Relaxed structures: Fm-3m HfC(100) on Fm-3m HfN(100)

1 cell of HfC(100) on 1 of HfN(100), with [01-1] along [011]; the film is strained by −2.5% and −2.5% in the plane and +1.0% along its normal. The learned potential PET-MAD placed the film on the substrate, for up to three pairs of terminations. DFT then relaxed up to 6 Å on each side of the interface, with the rest of the substrate held and the rest of the film rigid, and the same atoms of each slab alone.

The interface (5 C, 11 Hf and 6 N atoms), relaxed in r2SCAN+rVV10:
22
Lattice="3.192 0 0 0 3.192 0 0 0 38.4" pbc="T T F"
N 0.007 0 7.685
Hf 1.601 1.596 7.886
N 1.6 1.595 10.024
Hf 0.002 3.191 10.046
N 0 0 12.298
Hf 1.596 1.596 12.298
N 1.595 1.597 14.513
Hf 3.191 0 14.562
Hf 1.595 1.597 16.749
N 3.191 0.001 16.847
N 1.594 1.597 19.048
Hf 3.19 0.001 19.123
C 3.19 0.001 21.346
Hf 1.594 1.597 21.457
C 1.594 1.597 23.716
Hf 3.19 0.001 23.761
C 3.19 0.001 26.073
Hf 1.594 1.597 26.073
Hf 3.191 0.002 28.367
C 1.592 1.595 28.429
Hf 1.594 1.597 30.65
C 3.189 3.191 30.742

The strained slab of Fm-3m HfC(100) alone (5 C and 5 Hf atoms), relaxed in r2SCAN+rVV10:
10
Lattice="3.192 0 0 0 3.192 0 0 0 22.4" pbc="T T F"
C 3.19 0 6.526
Hf 1.596 1.598 6.596
Hf 3.191 0.002 8.874
C 1.595 1.597 8.853
C 3.191 0.002 11.2
Hf 1.595 1.598 11.2
Hf 0 0.002 13.493
C 1.593 1.595 13.556
Hf 1.595 1.597 15.776
C 3.19 3.192 15.869
